Relaxed structures: Ia-3 Gd2O3(110) on P-43m Cu3TaTe4(110)

2 cells of Gd2O3(110) on 3 of Cu3TaTe4(110), with [001] along [1-11]; the film is strained by −4.5% and −4.5% in the plane and +4.0% along its normal. The learned potential PET-MAD placed the film on the substrate, for up to three pairs of terminations. DFT then relaxed up to 6 Å on each side of the interface, with the rest of the substrate held and the rest of the film rigid, and the same atoms of each slab alone.

The strained slab of Ia-3 Gd2O3(110) alone (80 Gd and 120 O atoms), relaxed in r2SCAN+rVV10:
200
Lattice="5.9073 8.3542 0 -11.8146 8.3542 0 0 0 32" pbc="T T F"
O -7.448 6.012 6.898
O 1.413 6.012 6.898
O -5.394 8.209 6.935
O 3.467 8.209 6.934
Gd -6.153 10.253 6.898
Gd 2.707 10.253 6.898
O -9.792 8.575 6.971
O -0.931 8.575 6.971
Gd -0.247 0.236 7.127
O -4.217 3.816 7.119
Gd -3.2 8.589 7.127
O -7.171 12.17 7.119
Gd 2.553 4.256 7.21
Gd -0.401 12.61 7.211
O -1.177 2.372 7.277
O -4.131 10.726 7.277
Gd -0.672 6.371 7.41
O -2.895 6.478 7.357
Gd -3.626 14.725 7.41
O -5.849 14.832 7.358
Gd -6.495 7.339 8.624
Gd 2.366 7.339 8.624
O 1.717 3.031 8.755
O -7.059 9.636 8.798
O 1.802 9.636 8.798
O -1.237 11.384 8.755
Gd -3.438 5.071 8.931
Gd -6.391 13.425 8.931
O -1.225 4.861 8.991
O -5.684 5.325 9.04
O 3.177 5.325 9.04
Gd -9.351 9.295 9.036
Gd -0.489 9.295 9.037
O -4.178 13.215 8.991
O 0.192 0.618 9.271
O -8.657 7.193 9.322
O 0.204 7.193 9.322
O -2.761 8.972 9.271
Gd -0.419 2.87 9.358
Gd -3.372 11.224 9.358
Gd 2.623 3.954 10.766
O -2.83 6.331 10.843
O -5.8 7.822 10.838
O 3.061 7.822 10.838
Gd -0.33 12.308 10.766
O -5.783 14.685 10.843
O -3.972 3.835 10.898
O -6.926 12.189 10.898
Gd -0.673 5.926 11.01
Gd -6.631 9.996 11.024
Gd 2.23 9.996 11.024
Gd -3.627 14.28 11.01
O -1.527 2.093 11.156
O 0.461 4.042 11.193
O -8.941 10.101 11.162
O -0.08 10.101 11.162
O -4.481 10.447 11.156
O -2.492 12.396 11.193
Gd -3.628 8.322 11.285
Gd 5.233 8.322 11.285
Gd -3.646 5.166 12.725
O -8.612 7.123 12.669
O 0.249 7.123 12.669
Gd -6.6 13.52 12.725
O -5.941 4.951 12.768
O 2.92 4.951 12.768
O 0.495 1.024 12.915
O -2.459 9.378 12.915
Gd -0.502 3.002 12.993
Gd -6.409 7.178 12.992
Gd 2.451 7.178 12.992
Gd -3.456 11.356 12.993
O -1.501 4.979 13.072
O -4.455 13.334 13.072
O -6.878 9.406 13.217
O 1.983 9.406 13.217
O -4.209 7.233 13.315
O 4.652 7.233 13.315
Gd -9.173 9.189 13.26
Gd -0.312 9.189 13.26
Gd -0.336 6.01 14.692
Gd -3.29 14.364 14.692
O -1.49 1.967 14.805
O -3.917 4.278 14.83
O -4.443 10.322 14.805
O -6.871 12.633 14.83
O 0.499 3.898 14.855
O -2.455 12.252 14.855
Gd 2.66 4.341 14.963
Gd -3.298 8.448 14.964
Gd 5.563 8.448 14.964
Gd -0.293 12.695 14.963
O -7.021 6.475 15.097
O 1.84 6.475 15.097
O -10.01 7.991 15.123
O -1.149 7.991 15.123
O -8.852 10.508 15.07
O 0.009 10.509 15.07
Gd -6.584 10.425 15.233
Gd 2.277 10.425 15.233
O -4.139 7.183 16.61
O 4.722 7.183 16.61
Gd -0.637 3.156 16.665
O -1.199 5.39 16.709
Gd -3.59 11.51 16.665
O -4.152 13.744 16.709
Gd -3.455 5.089 16.933
O -7.169 8.985 16.855
O 1.692 8.985 16.855
Gd -9.366 9.267 16.934
Gd -0.505 9.267 16.934
Gd -6.409 13.443 16.933
O 0.251 1.194 17.014
O -2.703 9.548 17.014
O -5.714 4.789 17.157
O 3.147 4.789 17.157
Gd -6.274 7.024 17.2
Gd 2.587 7.024 17.2
O -2.774 2.996 17.256
O -5.727 11.35 17.256
Gd -3.284 8.106 18.634
Gd 5.577 8.106 18.634
O -8.718 10.543 18.744
O 0.143 10.543 18.744
O 0.109 3.705 18.77
O -9.876 8.025 18.796
O -1.015 8.025 18.796
O -2.845 12.059 18.77
Gd -0.712 5.838 18.903
Gd -6.57 10.084 18.902
Gd 2.291 10.084 18.902
Gd -3.666 14.193 18.903
O -2.996 5.9 19.038
O -7.41 6.281 19.011
O 1.451 6.281 19.011
O -5.95 14.254 19.038
O -5.423 8.211 19.063
O 3.438 8.211 19.063
Gd 2.285 4.172 19.174
Gd -0.669 12.527 19.174
O -2.707 2.966 20.491
O -5.661 11.32 20.491
O -0.03 0.794 20.597
O -2.984 9.148 20.597
Gd -9.556 9.35 20.569
Gd -0.695 9.35 20.569
Gd -0.493 3.01 20.819
O -5.403 5.213 20.768
O 3.458 5.213 20.768
Gd -6.42 7.175 20.82
Gd 2.441 7.175 20.82
Gd -3.446 11.364 20.819
O -7.415 9.155 20.882
O 1.446 9.155 20.882
Gd -3.253 5.017 21.071
O -0.962 5.22 21.087
Gd -6.206 13.371 21.071
O -3.915 13.574 21.087
O 1.712 3.075 21.162
O -1.242 11.429 21.162
Gd -6.262 10.164 22.489
Gd 2.599 10.164 22.489
O -7.403 6.168 22.635
O 1.458 6.168 22.635
O -5.391 8.085 22.602
O 3.47 8.085 22.602
O -9.825 8.422 22.625
O -0.964 8.422 22.625
Gd 2.604 4.308 22.832
Gd -3.249 8.494 22.78
Gd 5.612 8.494 22.78
Gd -0.35 12.662 22.832
O -1.123 2.301 22.873
O -4.102 3.821 22.895
O -2.925 6.311 22.912
O -4.076 10.655 22.873
O -7.055 12.175 22.895
O -5.879 14.665 22.912
Gd -0.663 6.198 23.197
Gd -3.617 14.552 23.197
O 1.705 3.008 24.324
O -1.249 11.362 24.324
Gd -6.61 7.355 24.375
Gd 2.251 7.355 24.375
O -7.156 9.562 24.386
O 1.705 9.562 24.386
Gd -3.49 5.03 24.53
Gd -6.444 13.384 24.53
Gd -9.347 9.24 24.599
Gd -0.486 9.24 24.599
O -1.369 4.665 24.743
O -4.323 13.02 24.743
Gd -0.309 2.781 24.798
O -5.501 5.569 24.763
O 3.36 5.569 24.763
Gd -3.262 11.136 24.798
O 0.183 0.667 24.886
O -8.672 7.228 24.94
O 0.189 7.228 24.94
O -2.77 9.021 24.886

The interface (54 Cu, 80 Gd, 120 O, 18 Ta and 72 Te atoms), relaxed in r2SCAN+rVV10:
344
Lattice="5.9073 8.3542 0 -11.8146 8.3542 0 0 0 57.6" pbc="T T F"
Te -7.308 8.41 6.579
Te -1.401 8.41 6.579
Te 4.506 8.41 6.579
Cu -2.771 2.038 7.111
Cu -8.679 10.392 7.111
Cu -2.771 10.392 7.111
Te -4.447 6.197 8.711
Te 1.46 6.197 8.711
Te -4.447 14.551 8.711
Cu -11.803 8.347 8.77
Ta -8.859 8.34 8.771
Cu -5.896 8.347 8.77
Ta -2.951 8.34 8.771
Cu 0.011 8.347 8.77
Ta 2.956 8.34 8.771
Te 1.381 2.213 8.853
Te -4.526 10.567 8.853
Te 1.382 10.567 8.853
Te -1.426 4.18 10.794
Cu -2.989 6.252 10.85
Cu 2.918 6.252 10.85
Te -7.334 12.535 10.794
Te -1.426 12.535 10.794
Cu -2.989 14.606 10.85
Cu -2.931 2.077 10.889
Te -7.327 8.332 10.942
Te -1.42 8.332 10.942
Te 4.487 8.332 10.942
Cu -8.839 10.431 10.889
Cu -2.931 10.431 10.889
Te 1.424 2.014 12.957
Cu -5.907 4.177 12.957
Ta -2.954 4.177 12.957
Cu 0 4.177 12.957
Ta 2.954 4.177 12.957
Te -4.483 6.341 12.957
Te 1.424 6.341 12.957
Te -4.483 10.368 12.957
Te 1.424 10.368 12.957
Cu -5.907 12.531 12.957
Ta -2.954 12.531 12.957
Te -4.483 14.695 12.957
Cu -2.954 2.089 15.045
Cu -8.861 6.266 15.045
Cu -2.954 6.266 15.045
Cu 2.954 6.266 15.045
Te -7.331 8.354 14.97
Te -1.424 8.354 14.97
Te 4.484 8.354 14.97
Cu -8.861 10.443 15.045
Cu -2.954 10.443 15.045
Te -1.424 4.177 15.12
Te -7.331 12.531 15.12
Te -1.424 12.531 15.12
Cu 0 0 17.134
Te 1.424 2.164 17.134
Te -4.484 6.191 17.134
Te 1.424 6.191 17.134
Ta -8.861 8.354 17.134
Cu -5.907 8.354 17.134
Ta -2.954 8.354 17.134
Cu 0 8.354 17.134
Ta 2.954 8.354 17.134
Te -4.483 10.518 17.134
Te 1.424 10.518 17.134
Te -4.483 14.545 17.134
Te -1.424 4.177 19.147
Te -7.331 12.531 19.147
Te -1.424 12.531 19.147
Cu -2.954 2.089 19.222
Cu -8.861 6.266 19.222
Cu -2.954 6.266 19.222
Cu 2.954 6.266 19.222
Cu -8.861 10.443 19.222
Cu -2.954 10.443 19.222
Te -7.331 8.354 19.297
Te -1.424 8.354 19.297
Te 4.484 8.354 19.297
Te 1.424 2.014 21.311
Cu -5.907 4.177 21.311
Ta -2.954 4.177 21.311
Cu 0 4.177 21.311
Ta 2.954 4.177 21.311
Te -4.483 6.341 21.311
Te 1.424 6.341 21.311
Te -4.483 10.368 21.311
Te 1.424 10.368 21.311
Cu -5.907 12.531 21.311
Ta -2.954 12.531 21.311
Te -4.483 14.695 21.311
Te -7.331 8.354 23.324
Te -1.424 8.354 23.324
Te 4.484 8.354 23.324
Cu -2.954 2.089 23.399
Cu -8.861 6.266 23.399
Cu -2.954 6.266 23.399
Cu 2.954 6.266 23.399
Cu -8.861 10.443 23.399
Cu -2.954 10.443 23.399
Te -1.424 4.177 23.474
Te -7.331 12.531 23.474
Te -1.424 12.531 23.474
Cu 0 0 25.488
Te 1.424 2.164 25.488
Te -4.484 6.191 25.488
Te 1.424 6.191 25.488
Ta -8.861 8.354 25.488
Cu -5.907 8.354 25.488
Ta -2.954 8.354 25.488
Cu 0 8.354 25.488
Ta 2.954 8.354 25.488
Te -4.483 10.518 25.488
Te 1.424 10.518 25.488
Te -4.483 14.545 25.488
Te -1.347 12.432 27.31
Te -1.438 4.238 27.36
Te -7.324 12.694 27.391
Cu -2.895 2.095 27.52
Cu -8.739 6.213 27.543
Cu -2.971 10.357 27.496
Cu 2.917 6.384 27.57
Te -7.321 8.374 27.635
Te 4.53 8.391 27.645
Cu -8.797 10.536 27.585
Cu -3.041 6.277 27.653
Te -1.443 8.316 27.674
Cu 0.188 4.257 29.364
Te -4.803 10.393 29.423
Ta -2.947 12.263 29.411
Cu -5.712 12.814 29.442
Ta -2.942 4.143 29.538
Ta 3.066 4.46 29.615
Cu -0.031 12.323 29.643
Te 1.412 6.538 29.684
Te 1.575 10.277 29.674
Te -4.611 6.222 29.91
Te -10.078 10.563 29.857
Te -3.825 14.705 29.984
Te -1.626 11.062 31.276
Cu -1.8 13.648 31.36
Te -1.222 3.961 31.478
Te -7.036 13.218 31.592
Cu -3.2 5.488 31.887
Cu 2.772 6.514 31.92
Gd 2.896 10.04 33.046
O -1.127 8.133 33.14
O -7.218 5.783 33.158
O -9.94 8.056 33.172
Gd -6.017 10.227 33.188
O -3.782 10.401 33.248
O -0.797 1.819 33.296
O 1.511 5.726 33.318
O 3.259 7.923 33.364
Gd 5.648 8.007 33.388
Gd -3.301 8.223 33.39
Gd 2.528 3.79 33.524
O 0.825 10.387 33.486
O -8.133 10.312 33.603
Gd -0.057 12.373 33.582
O -2.99 5.937 33.698
Gd -0.565 6.147 33.723
Gd -3.468 14.406 33.736
O -5.535 8.233 33.752
O -5.702 14.263 33.859
Gd -0.436 9.273 34.949
Gd -9.348 9.173 35.032
O -2.877 2.585 35.177
O -1.25 11.424 35.166
O -8.263 13.205 35.162
O 1.582 2.942 35.293
O -5.243 5.035 35.332
Gd 2.491 6.796 35.265
Gd -6.355 6.929 35.308
O -5.772 10.993 35.254
Gd -0.576 2.506 35.373
Gd -3.457 10.945 35.367
O 0.233 0.336 35.488
O -0.847 4.743 35.494
O -8.517 7.184 35.491
O 0.345 7.254 35.49
O -2.657 8.77 35.465
O -3.779 13.093 35.58
Gd -3.087 4.831 35.701
Gd -6.068 13.197 35.701
O 3.327 8.049 36.954
O -5.517 8.075 37.026
O -8.486 9.805 37.122
O 0.337 9.838 37.107
Gd -9.084 12.067 37.083
Gd -0.217 12.113 37.098
Gd -0.293 6.005 37.347
O -2.506 6.265 37.297
Gd 2.595 10.139 37.319
O -5.478 14.617 37.331
O -6.966 5.741 37.436
O 1.912 5.734 37.379
Gd -6.23 10.172 37.351
Gd -3.258 14.36 37.369
O -1.055 2.128 37.587
Gd 5.459 8.236 37.622
Gd -3.378 8.252 37.608
O -3.958 10.49 37.578
O -3.975 3.905 37.667
O -6.968 12.265 37.704
Gd -6.391 7.16 39.057
Gd 2.47 7.16 39.057
O 2.031 3.208 39.192
O -0.956 4.723 39.167
O -8.66 7.242 39.219
O 0.201 7.242 39.219
O -0.923 11.562 39.192
O -3.91 13.078 39.167
Gd -3.105 5.182 39.325
Gd -8.963 9.428 39.326
Gd -0.102 9.428 39.326
Gd -6.059 13.536 39.325
O -11.126 8.985 39.434
O -2.265 8.985 39.434
O -4.252 7.056 39.486
O 4.609 7.056 39.486
O -6.678 9.366 39.461
O 2.183 9.366 39.461
Gd -0.145 2.74 39.597
Gd -3.099 11.094 39.597
O -4.017 3.966 40.973
Gd -0.121 5.924 41.029
O -6.97 12.32 40.973
Gd -3.075 14.278 41.029
O -6.688 6.139 41.072
O 2.173 6.139 41.072
O -1.309 1.712 41.219
O -4.263 10.066 41.219
Gd 2.642 3.912 41.296
Gd -3.265 8.088 41.297
Gd 5.596 8.088 41.297
Gd -0.312 12.266 41.296
O -2.266 6.11 41.376
O -5.22 14.464 41.376
O -8.704 10.038 41.521
O 0.157 10.038 41.521
O 0.442 3.856 41.619
Gd -6.409 10.255 41.564
Gd 2.452 10.255 41.564
O -2.512 12.21 41.619
Gd -3.432 5.08 42.996
Gd -6.385 13.434 42.996
O -8.711 6.811 43.133
O 0.15 6.811 43.133
O -11.139 9.122 43.108
O -2.278 9.122 43.108
O -4.266 7.192 43.159
O 4.595 7.192 43.159
Gd -0.47 2.641 43.267
Gd -6.428 6.749 43.266
Gd 2.433 6.749 43.266
Gd -3.423 10.995 43.267
O -2.618 3.099 43.426
O -5.607 4.615 43.401
O 3.254 4.615 43.401
O -6.73 8.935 43.374
O 2.131 8.935 43.374
O -5.572 11.453 43.426
Gd -8.998 9.019 43.537
Gd -0.137 9.019 43.537
O 0.371 3.906 44.914
O -2.582 12.261 44.914
O -2.569 5.699 45.012
Gd -3.131 7.934 44.968
O -5.523 14.053 45.012
Gd -6.084 16.288 44.968
Gd -0.312 6.001 45.237
Gd -6.216 10.177 45.238
Gd 2.645 10.177 45.238
O -8.414 10.459 45.158
O 0.447 10.459 45.158
Gd -3.266 14.355 45.237
O -1.065 1.541 45.318
O -4.019 9.895 45.318
Gd 2.506 4.066 45.503
O -6.914 6.301 45.46
O 1.947 6.301 45.46
Gd -0.447 12.42 45.503
O -9.855 8.094 45.56
O -0.994 8.094 45.56
Gd -0.469 3.007 46.896
Gd -3.423 11.361 46.896
O -2.754 3.095 47.03
O -3.908 7.384 47.008
O 4.952 7.384 47.008
O -6.871 8.898 46.985
O 1.99 8.898 46.985
O -5.708 11.449 47.03
Gd -3.051 5.259 47.153
Gd -9.02 9.38 47.161
Gd -0.159 9.38 47.161
Gd -6.005 13.613 47.153
O 1.665 2.904 47.323
O -5.203 4.822 47.283
O -0.749 5.208 47.336
O -1.288 11.258 47.323
O -8.157 13.176 47.283
O -3.703 13.563 47.336
Gd -6.056 6.912 47.406
Gd 2.805 6.912 47.406
O -0.807 1.933 48.83
O -9.947 8.14 48.797
O -1.086 8.14 48.797
Gd -6.059 10.111 48.797
Gd 2.802 10.111 48.797
O -3.76 10.287 48.83
O -7.208 5.902 49.066
O 1.653 5.902 49.066
Gd -3.283 8.079 49.102
Gd 5.577 8.079 49.102
O -8.189 10.271 49.141
O 0.672 10.271 49.141
Gd 2.654 3.896 49.192
Gd -0.3 12.25 49.192
O -2.821 5.845 49.326
O -5.774 14.199 49.326
O -5.488 8.051 49.398
O 3.373 8.051 49.398
Gd -0.497 6.068 49.484
Gd -3.451 14.422 49.484
O 1.539 2.92 50.742
Gd -9.462 9.232 50.687
Gd -0.601 9.232 50.687
O -1.415 11.274 50.742
O -2.84 2.657 50.808
O -5.794 11.011 50.808
Gd -0.545 2.538 50.929
Gd -6.403 6.838 50.871
Gd 2.458 6.838 50.871
Gd -3.499 10.892 50.929
O -5.232 5.063 50.967
O -8.185 13.417 50.967
O 0.206 0.435 51.113
Gd -3.107 4.705 51.144
O -0.949 4.714 51.126
O -2.747 8.789 51.113
Gd -6.061 13.06 51.144
O -3.903 13.068 51.126
O -8.394 7.427 51.172
O 0.467 7.427 51.172

The strained slab of Ia-3 Gd2O3(110) alone (80 Gd and 120 O atoms), relaxed in r2SCAN+rVV10:
200
Lattice="5.9073 8.3542 0 -11.8146 8.3542 0 0 0 32" pbc="T T F"
O -9.976 8.077 6.901
O -1.115 8.076 6.901
O -0.788 1.974 6.972
Gd -5.948 10.131 7.022
Gd 2.913 10.131 7.022
O -3.742 10.328 6.972
O -7.326 5.73 7.072
O 1.535 5.73 7.072
O -8.105 10.406 7.086
O 0.756 10.406 7.086
Gd -3.256 8.057 7.239
Gd 5.604 8.057 7.239
Gd 2.711 3.983 7.327
Gd -0.243 12.337 7.327
O -2.872 5.845 7.456
Gd -0.549 6.075 7.486
O -5.826 14.199 7.456
Gd -3.503 14.429 7.486
O -5.524 8.161 7.578
O 3.337 8.161 7.578
Gd -9.28 9.245 8.665
Gd -0.419 9.245 8.665
O -2.84 2.619 9.015
O 1.677 3.004 8.961
O -5.272 4.936 9.027
O -5.794 10.974 9.015
O -1.276 11.358 8.961
O -8.225 13.29 9.027
Gd -0.501 2.559 9.116
Gd -6.418 6.833 9.088
Gd 2.443 6.833 9.089
Gd -3.454 10.913 9.116
O -11.493 8.75 9.248
O -2.632 8.75 9.248
O -0.831 4.732 9.312
O -8.576 7.231 9.254
O 0.285 7.231 9.254
O -3.785 13.086 9.312
Gd -3.094 4.858 9.436
Gd -6.047 13.212 9.436
O -5.531 8.058 10.79
O 3.33 8.058 10.79
O -8.49 9.823 10.859
O 0.371 9.823 10.859
Gd -9.073 12.078 10.864
Gd -0.212 12.078 10.864
Gd -0.316 6.012 11.129
O -2.528 6.266 11.071
Gd -6.234 10.16 11.126
Gd 2.627 10.16 11.126
Gd -3.269 14.367 11.129
O -5.482 14.62 11.071
O -6.978 5.723 11.182
O 1.883 5.723 11.182
O -1.006 2.137 11.33
O -3.96 10.491 11.33
Gd -3.391 8.246 11.381
Gd 5.47 8.246 11.381
O -3.996 3.911 11.453
O -6.95 12.266 11.453
Gd -6.394 7.158 12.827
Gd 2.467 7.158 12.827
O -0.96 4.721 12.937
O -3.914 13.076 12.937
O 2.027 3.206 12.962
O -8.663 7.24 12.989
O 0.198 7.24 12.989
O -0.926 11.56 12.962
Gd -3.108 5.18 13.095
Gd -8.966 9.426 13.095
Gd -0.105 9.426 13.095
Gd -6.062 13.534 13.095
O -11.13 8.983 13.203
O -2.269 8.983 13.203
O -6.682 9.364 13.23
O 2.179 9.364 13.23
O -4.256 7.053 13.255
O 4.605 7.053 13.255
Gd -0.148 2.738 13.367
Gd -3.102 11.092 13.367
O -4.02 3.964 14.742
O -6.974 12.318 14.742
Gd -0.125 5.922 14.798
O -6.691 6.137 14.841
O 2.17 6.137 14.841
Gd -3.078 14.276 14.798
O -1.312 1.71 14.989
O -4.266 10.064 14.989
Gd 2.638 3.91 15.065
O -2.27 6.108 15.145
Gd -3.269 8.085 15.066
Gd 5.592 8.085 15.066
Gd -0.315 12.264 15.065
O -5.224 14.462 15.145
O -8.707 10.036 15.29
O 0.154 10.036 15.29
Gd -6.412 10.252 15.333
Gd 2.449 10.252 15.333
O 0.438 3.854 15.389
O -2.515 12.208 15.389
Gd -3.435 5.078 16.765
Gd -6.389 13.432 16.765
O -8.715 6.809 16.903
O 0.146 6.809 16.903
O -4.27 7.19 16.928
O 4.591 7.19 16.928
O -11.142 9.12 16.878
O -2.281 9.12 16.878
Gd -0.473 2.639 17.037
Gd -6.431 6.747 17.036
Gd 2.43 6.747 17.036
Gd -3.427 10.993 17.037
O -6.734 8.933 17.143
O 2.127 8.933 17.143
O -2.622 3.097 17.196
O -5.611 4.613 17.171
O 3.25 4.613 17.171
O -5.575 11.451 17.196
Gd -9.002 9.017 17.306
Gd -0.141 9.017 17.306
O 0.368 3.904 18.683
Gd -3.134 7.932 18.738
O -2.586 12.259 18.683
Gd -6.088 16.286 18.738
O -2.572 5.697 18.782
O -5.526 14.051 18.782
O -8.417 10.457 18.928
O 0.444 10.457 18.928
Gd -0.316 5.999 19.006
Gd -6.219 10.175 19.007
Gd 2.642 10.175 19.007
Gd -3.269 14.353 19.006
O -1.068 1.539 19.087
O -4.022 9.893 19.087
O -6.918 6.298 19.23
O 1.943 6.298 19.23
Gd 2.503 4.064 19.273
O -9.858 8.092 19.329
O -0.997 8.092 19.329
Gd -0.451 12.418 19.273
Gd -0.473 3.005 20.666
Gd -3.427 11.359 20.666
O -2.758 3.092 20.799
O -3.912 7.382 20.777
O 4.949 7.382 20.777
O -6.875 8.896 20.754
O 1.986 8.896 20.754
O -5.712 11.447 20.799
Gd -3.055 5.257 20.922
Gd -9.023 9.378 20.931
Gd -0.163 9.378 20.931
Gd -6.009 13.611 20.922
O 1.662 2.902 21.093
O -5.206 4.82 21.053
O -0.752 5.206 21.105
O -1.292 11.256 21.093
O -8.16 13.174 21.053
O -3.706 13.56 21.105
Gd -6.06 6.91 21.175
Gd 2.801 6.91 21.175
O -0.81 1.931 22.599
O -9.95 8.138 22.566
O -1.089 8.138 22.566
Gd -6.063 10.108 22.566
Gd 2.798 10.108 22.566
O -3.764 10.285 22.599
O -7.212 5.899 22.835
O 1.649 5.899 22.835
Gd -3.287 8.077 22.872
Gd 5.574 8.077 22.872
O -8.193 10.268 22.911
O 0.668 10.268 22.911
Gd 2.651 3.894 22.961
Gd -0.303 12.248 22.961
O -2.824 5.843 23.095
O -5.778 14.197 23.095
O -5.491 8.049 23.168
O 3.37 8.049 23.168
Gd -0.501 6.066 23.253
Gd -3.455 14.42 23.253
O 1.535 2.918 24.511
Gd -9.466 9.229 24.456
Gd -0.605 9.229 24.456
O -1.418 11.272 24.511
O -2.844 2.655 24.577
Gd -6.407 6.835 24.641
Gd 2.454 6.836 24.641
O -5.797 11.009 24.577
Gd -0.549 2.536 24.699
O -5.235 5.061 24.736
Gd -3.502 10.89 24.699
O -8.189 13.415 24.736
O 0.203 0.433 24.883
Gd -3.111 4.703 24.914
O -0.953 4.712 24.895
O -8.397 7.425 24.942
O 0.464 7.425 24.942
O -2.751 8.787 24.883
Gd -6.064 13.058 24.914
O -3.906 13.066 24.895
